Relaxed structures from a DFT study of CH3CH(CH2)NC(CH3)NC(CH2)CH2 adsorbed on Cu(111)

They can include metastable forms and reference structures, such as a clean host or a free molecule. Learned potentials proposed many of the starting structures, and made any amorphous part.

A slab (C8Cu100H13N2), relaxed in rev-vdW-DF2 with the first 50 atoms held:
123
Lattice="12.7551 0 0 -6.3776 11.0463 0 0 0 25" pbc="T T F"
Cu 1.275 0.736 6
Cu 3.826 0.736 6
Cu 6.378 0.736 6
Cu 8.929 0.736 6
Cu 11.48 0.736 6
Cu 0 2.946 6
Cu 2.551 2.946 6
Cu 5.102 2.946 6
Cu 7.653 2.946 6
Cu 10.204 2.946 6
Cu -1.276 5.155 6
Cu 1.275 5.155 6
Cu 3.826 5.155 6
Cu 6.378 5.155 6
Cu 8.929 5.155 6
Cu -2.551 7.364 6
Cu 0 7.364 6
Cu 2.551 7.364 6
Cu 5.102 7.364 6
Cu 7.653 7.364 6
Cu -3.827 9.573 6
Cu -1.276 9.573 6
Cu 1.275 9.573 6
Cu 3.826 9.573 6
Cu 6.378 9.573 6
Cu 0 0 8.083
Cu 2.551 0 8.083
Cu 5.102 0 8.083
Cu 7.653 0 8.083
Cu 10.204 0 8.083
Cu -1.276 2.209 8.083
Cu 1.276 2.209 8.083
Cu 3.826 2.209 8.083
Cu 6.378 2.209 8.083
Cu 8.929 2.209 8.083
Cu -2.551 4.418 8.083
Cu 0 4.418 8.083
Cu 2.551 4.418 8.083
Cu 5.102 4.418 8.083
Cu 7.653 4.418 8.083
Cu -3.827 6.628 8.083
Cu -1.276 6.628 8.083
Cu 1.275 6.628 8.083
Cu 3.826 6.628 8.083
Cu 6.378 6.628 8.083
Cu -5.102 8.837 8.083
Cu -2.551 8.837 8.083
Cu 0 8.837 8.083
Cu 2.551 8.837 8.083
Cu 5.102 8.837 8.083
Cu 7.647 1.475 10.145
Cu 10.205 1.472 10.144
Cu -1.285 3.686 10.139
Cu 1.28 3.683 10.147
Cu 8.916 3.686 10.143
Cu -2.558 5.895 10.143
Cu -0.008 5.897 10.142
Cu 7.647 5.896 10.129
Cu -3.834 8.108 10.138
Cu -1.28 8.1 10.143
Cu 1.269 8.1 10.148
Cu 3.824 8.103 10.146
Cu -2.566 10.306 10.14
Cu -0.008 10.314 10.148
Cu 2.55 10.312 10.148
Cu 0.011 1.465 10.173
Cu 2.532 1.476 10.162
Cu 5.093 1.498 10.164
Cu 3.832 3.679 10.227
Cu 6.35 3.673 10.175
Cu 2.562 5.881 10.162
Cu 5.087 5.886 10.154
Cu 6.376 8.122 10.155
Cu -5.116 10.331 10.191
Cu 5.121 10.3 10.178
Cu 3.838 0.689 12.141
Cu 6.391 0.713 12.207
Cu 8.918 0.734 12.213
Cu 11.434 0.744 12.195
Cu 7.681 2.945 12.208
Cu -0.073 2.978 12.189
Cu 2.454 2.958 12.2
Cu 10.181 2.957 12.209
Cu -1.298 5.171 12.215
Cu 1.231 5.192 12.184
Cu 6.407 5.183 12.168
Cu 8.928 5.16 12.212
Cu 7.662 7.341 12.176
Cu -2.551 7.362 12.206
Cu -0.014 7.375 12.216
Cu 2.53 7.396 12.203
Cu 5.094 7.388 12.178
Cu -3.823 9.548 12.203
Cu -1.28 9.561 12.213
Cu 1.263 9.577 12.217
Cu 3.807 9.578 12.207
Cu 1.243 0.746 12.301
Cu 3.832 5.224 12.306
Cu 5.184 2.91 12.359
Cu 6.385 9.551 12.37
N 2.805 2.692 14.102
N 1.51 0.803 14.257
C 3.896 4.842 14.338
C 7.026 9.533 14.304
C 3.984 3.399 14.378
H -4.762 9.008 14.407
H 11.525 0.586 14.476
C 5.209 2.705 14.507
H 5.18 1.633 14.713
H 2.942 5.246 14.692
H 4.772 5.37 14.73
C 2.326 1.669 14.836
H 6.272 8.885 14.78
H 6.082 3.241 14.886
C -5.643 10.876 15.034
C 12.12 0.405 15.393
H -0.544 1.367 15.919
H -5.115 10.672 15.987
H 5.176 10.75 16.025
C 2.67 1.595 16.305
H 3.14 0.632 16.555
H 3.357 2.401 16.585
H 1.76 1.688 16.916

A slab (C8Cu100H13N2), relaxed in rev-vdW-DF2 with the first 50 atoms held:
123
Lattice="12.7551 0 0 -6.3776 11.0463 0 0 0 25" pbc="T T F"
Cu 1.275 0.736 6
Cu 3.826 0.736 6
Cu 6.378 0.736 6
Cu 8.929 0.736 6
Cu 11.48 0.736 6
Cu 0 2.946 6
Cu 2.551 2.946 6
Cu 5.102 2.946 6
Cu 7.653 2.946 6
Cu 10.204 2.946 6
Cu -1.276 5.155 6
Cu 1.275 5.155 6
Cu 3.826 5.155 6
Cu 6.378 5.155 6
Cu 8.929 5.155 6
Cu -2.551 7.364 6
Cu 0 7.364 6
Cu 2.551 7.364 6
Cu 5.102 7.364 6
Cu 7.653 7.364 6
Cu -3.827 9.573 6
Cu -1.276 9.573 6
Cu 1.275 9.573 6
Cu 3.826 9.573 6
Cu 6.378 9.573 6
Cu 0 0 8.083
Cu 2.551 0 8.083
Cu 5.102 0 8.083
Cu 7.653 0 8.083
Cu 10.204 0 8.083
Cu -1.276 2.209 8.083
Cu 1.276 2.209 8.083
Cu 3.826 2.209 8.083
Cu 6.378 2.209 8.083
Cu 8.929 2.209 8.083
Cu -2.551 4.418 8.083
Cu 0 4.418 8.083
Cu 2.551 4.418 8.083
Cu 5.102 4.418 8.083
Cu 7.653 4.418 8.083
Cu -3.827 6.628 8.083
Cu -1.276 6.628 8.083
Cu 1.275 6.628 8.083
Cu 3.826 6.628 8.083
Cu 6.378 6.628 8.083
Cu -5.102 8.837 8.083
Cu -2.551 8.837 8.083
Cu 0 8.837 8.083
Cu 2.551 8.837 8.083
Cu 5.102 8.837 8.083
Cu -0.009 1.473 10.129
Cu 2.541 1.479 10.147
Cu 5.093 1.476 10.142
Cu 3.822 3.689 10.142
Cu -2.547 5.888 10.144
Cu 5.093 5.895 10.145
Cu 7.645 5.894 10.14
Cu -3.835 8.103 10.142
Cu 3.82 8.107 10.131
Cu 6.369 8.104 10.146
Cu -5.111 10.309 10.146
Cu -2.562 10.305 10.146
Cu -0.004 10.304 10.139
Cu 5.094 10.312 10.138
Cu 7.65 1.474 10.156
Cu 10.185 1.489 10.191
Cu -1.292 3.683 10.157
Cu 1.27 3.712 10.162
Cu 6.394 3.671 10.17
Cu 8.936 3.67 10.182
Cu 0.009 5.889 10.226
Cu 2.527 5.888 10.181
Cu -1.265 8.085 10.161
Cu 1.263 8.095 10.153
Cu 2.548 10.343 10.175
Cu 0.025 2.897 12.136
Cu 1.275 0.722 12.211
Cu 3.804 0.735 12.216
Cu 6.317 0.717 12.173
Cu 11.492 0.707 12.177
Cu 2.566 2.924 12.206
Cu 5.084 2.942 12.204
Cu -1.369 5.168 12.192
Cu 3.858 5.157 12.21
Cu 6.361 5.156 12.215
Cu 8.86 5.18 12.187
Cu -2.599 7.395 12.182
Cu 2.584 7.404 12.175
Cu 5.099 7.373 12.212
Cu 7.627 7.375 12.215
Cu -3.848 9.578 12.216
Cu -1.308 9.592 12.199
Cu 1.267 9.594 12.184
Cu 3.824 9.585 12.197
Cu 6.37 9.57 12.213
Cu 7.626 2.927 12.258
Cu 10.217 2.942 12.291
Cu 0.006 7.434 12.306
Cu 8.87 0.755 12.351
Cu 1.363 5.123 12.363
N -1.013 4.906 14.09
C 8.448 1.603 14.194
H 7.713 2.437 14.275
N 10.44 3.027 14.251
C 0.072 7.059 14.34
H 10.969 0.329 14.443
C 0.162 5.617 14.38
C 1.385 4.923 14.514
H 7.942 0.748 14.673
H 1.357 3.85 14.716
H -0.885 7.463 14.688
H 0.945 7.589 14.735
C -1.504 3.897 14.834
H 2.257 5.458 14.896
C 9.695 2.006 14.993
C 10.563 0.8 15.358
H 9.966 0.041 15.885
H 9.329 2.452 15.943
H 11.413 1.08 15.996
C -1.174 3.852 16.306
H -0.442 3.061 16.524
H -0.752 4.809 16.636
H -2.074 3.638 16.899

A slab (C8Cu100H13N2), relaxed in rev-vdW-DF2 with the first 50 atoms held:
123
Lattice="12.7551 0 0 -6.3776 11.0463 0 0 0 25" pbc="T T F"
Cu 1.275 0.736 6
Cu 3.826 0.736 6
Cu 6.378 0.736 6
Cu 8.929 0.736 6
Cu 11.48 0.736 6
Cu 0 2.946 6
Cu 2.551 2.946 6
Cu 5.102 2.946 6
Cu 7.653 2.946 6
Cu 10.204 2.946 6
Cu -1.276 5.155 6
Cu 1.275 5.155 6
Cu 3.826 5.155 6
Cu 6.378 5.155 6
Cu 8.929 5.155 6
Cu -2.551 7.364 6
Cu 0 7.364 6
Cu 2.551 7.364 6
Cu 5.102 7.364 6
Cu 7.653 7.364 6
Cu -3.827 9.573 6
Cu -1.276 9.573 6
Cu 1.275 9.573 6
Cu 3.826 9.573 6
Cu 6.378 9.573 6
Cu 0 0 8.083
Cu 2.551 0 8.083
Cu 5.102 0 8.083
Cu 7.653 0 8.083
Cu 10.204 0 8.083
Cu -1.276 2.209 8.083
Cu 1.276 2.209 8.083
Cu 3.826 2.209 8.083
Cu 6.378 2.209 8.083
Cu 8.929 2.209 8.083
Cu -2.551 4.418 8.083
Cu 0 4.418 8.083
Cu 2.551 4.418 8.083
Cu 5.102 4.418 8.083
Cu 7.653 4.418 8.083
Cu -3.827 6.628 8.083
Cu -1.276 6.628 8.083
Cu 1.275 6.628 8.083
Cu 3.826 6.628 8.083
Cu 6.378 6.628 8.083
Cu -5.102 8.837 8.083
Cu -2.551 8.837 8.083
Cu 0 8.837 8.083
Cu 2.551 8.837 8.083
Cu 5.102 8.837 8.083
Cu -0.011 1.474 10.139
Cu 5.08 1.467 10.136
Cu 10.191 1.48 10.144
Cu 3.811 3.672 10.145
Cu -2.546 5.897 10.136
Cu -0.001 5.895 10.146
Cu 2.542 5.896 10.133
Cu -3.826 8.108 10.137
Cu -1.282 8.11 10.146
Cu 1.264 8.101 10.149
Cu 3.818 8.092 10.143
Cu 6.378 8.099 10.139
Cu -0.007 10.308 10.138
Cu 2.534 10.312 10.146
Cu 5.09 10.304 10.14
Cu 2.533 1.47 10.202
Cu 7.637 1.503 10.167
Cu -1.263 3.68 10.161
Cu 1.295 3.665 10.193
Cu 6.4 3.704 10.192
Cu 8.914 3.686 10.165
Cu 5.117 5.878 10.159
Cu 7.642 5.887 10.173
Cu -5.114 10.332 10.162
Cu -2.562 10.348 10.19
Cu 5.101 2.921 12.087
Cu 6.361 0.692 12.165
Cu 8.915 0.708 12.205
Cu 11.406 0.708 12.181
Cu -0.009 2.941 12.238
Cu 10.231 2.949 12.199
Cu -1.266 5.162 12.216
Cu 1.264 5.169 12.214
Cu 3.787 5.191 12.154
Cu 8.973 5.193 12.178
Cu -2.549 7.378 12.21
Cu -0.016 7.371 12.216
Cu 2.524 7.371 12.212
Cu 5.069 7.391 12.2
Cu 7.664 7.403 12.199
Cu 6.335 9.542 12.192
Cu -3.85 9.569 12.195
Cu -1.298 9.579 12.219
Cu 1.25 9.565 12.217
Cu 3.79 9.56 12.21
Cu 1.138 0.707 12.272
Cu 3.755 0.735 12.347
Cu 7.747 2.925 12.325
Cu 2.547 2.953 12.326
Cu 6.384 5.266 12.335
N 5.208 2.972 14.003
N 3.181 1.932 14.109
C 0.766 1.367 14.165
H 0.31 2.374 14.29
C 7.58 3.001 14.437
C 6.349 3.713 14.383
C 6.228 5.127 14.453
H -3.907 10.278 14.539
H 0.047 0.666 14.618
H 7.52 1.942 14.705
C 4.211 2.54 14.75
H 5.236 5.529 14.68
H 8.449 3.535 14.83
C 2.097 1.339 14.923
H 7.067 5.687 14.873
C -3.927 10.974 15.398
H 1.958 1.969 15.824
H -2.933 10.937 15.87
H -4.673 10.608 16.119
C 4.238 2.76 16.239
H 5.191 3.211 16.54
H 3.424 3.439 16.536
H 4.101 1.82 16.79

A slab (C8Cu100H13N2), relaxed in rev-vdW-DF2 with the first 50 atoms held:
123
Lattice="12.7551 0 0 -6.3776 11.0463 0 0 0 25" pbc="T T F"
Cu 1.275 0.736 6
Cu 3.826 0.736 6
Cu 6.378 0.736 6
Cu 8.929 0.736 6
Cu 11.48 0.736 6
Cu 0 2.946 6
Cu 2.551 2.946 6
Cu 5.102 2.946 6
Cu 7.653 2.946 6
Cu 10.204 2.946 6
Cu -1.276 5.155 6
Cu 1.275 5.155 6
Cu 3.826 5.155 6
Cu 6.378 5.155 6
Cu 8.929 5.155 6
Cu -2.551 7.364 6
Cu 0 7.364 6
Cu 2.551 7.364 6
Cu 5.102 7.364 6
Cu 7.653 7.364 6
Cu -3.827 9.573 6
Cu -1.276 9.573 6
Cu 1.275 9.573 6
Cu 3.826 9.573 6
Cu 6.378 9.573 6
Cu 0 0 8.083
Cu 2.551 0 8.083
Cu 5.102 0 8.083
Cu 7.653 0 8.083
Cu 10.204 0 8.083
Cu -1.276 2.209 8.083
Cu 1.276 2.209 8.083
Cu 3.826 2.209 8.083
Cu 6.378 2.209 8.083
Cu 8.929 2.209 8.083
Cu -2.551 4.418 8.083
Cu 0 4.418 8.083
Cu 2.551 4.418 8.083
Cu 5.102 4.418 8.083
Cu 7.653 4.418 8.083
Cu -3.827 6.628 8.083
Cu -1.276 6.628 8.083
Cu 1.275 6.628 8.083
Cu 3.826 6.628 8.083
Cu 6.378 6.628 8.083
Cu -5.102 8.837 8.083
Cu -2.551 8.837 8.083
Cu 0 8.837 8.083
Cu 2.551 8.837 8.083
Cu 5.102 8.837 8.083
Cu 7.644 1.458 10.128
Cu 10.198 1.466 10.136
Cu -1.284 3.683 10.137
Cu 1.269 3.695 10.14
Cu 3.833 3.694 10.145
Cu -0.012 5.898 10.148
Cu 2.553 5.903 10.147
Cu 1.262 8.102 10.149
Cu 3.82 8.101 10.142
Cu 6.385 8.103 10.137
Cu -0.009 10.302 10.139
Cu 2.541 10.302 10.147
Cu 5.094 10.315 10.138
Cu 0.025 1.466 10.181
Cu 2.547 1.486 10.153
Cu 5.083 1.468 10.167
Cu 6.382 3.699 10.16
Cu 8.924 3.683 10.157
Cu -2.577 5.902 10.177
Cu 5.133 5.887 10.174
Cu 7.669 5.873 10.189
Cu -3.827 8.126 10.153
Cu -1.309 8.092 10.178
Cu -5.097 10.333 10.174
Cu -2.574 10.32 10.179
Cu 7.606 7.414 12.14
Cu 6.36 0.723 12.207
Cu 8.92 0.714 12.21
Cu 11.486 0.739 12.203
Cu 7.626 2.863 12.168
Cu 10.228 2.873 12.197
Cu -0.007 2.981 12.2
Cu 2.547 3.038 12.174
Cu 5.096 2.969 12.19
Cu -1.256 5.157 12.198
Cu 1.266 5.191 12.215
Cu 3.823 5.186 12.21
Cu -0.019 7.378 12.218
Cu 2.535 7.381 12.215
Cu 5.07 7.391 12.19
Cu -1.265 9.591 12.198
Cu 1.263 9.575 12.217
Cu 3.808 9.581 12.216
Cu 6.328 9.61 12.174
Cu 1.318 0.836 12.347
Cu 3.812 0.793 12.258
Cu 8.986 4.998 12.268
Cu -2.574 7.399 12.272
Cu -3.845 9.636 12.251
Cu 6.388 5.138 12.361
N -4.006 7.203 13.855
C 2.423 0.851 14.148
H 3.534 0.952 14.231
C 8.488 5.853 14.249
N -4.154 9.453 14.205
C 7.108 5.423 14.335
C 9.587 4.985 14.368
H -2.175 5.42 14.511
H 2.042 1.775 14.611
H 6.4 6.204 14.637
H 6.25 10.807 14.593
C -4.162 8.248 14.725
H 9.434 3.974 14.75
H 6.946 4.466 14.844
C -4.37 10.675 14.983
C -5.821 10.793 15.46
H -3.715 10.65 15.88
H 0.414 0.682 16.021
H 6.645 9.953 16.106
C -4.287 7.953 16.194
H -3.669 7.084 16.456
H 7.427 7.706 16.453
H -3.981 8.811 16.804
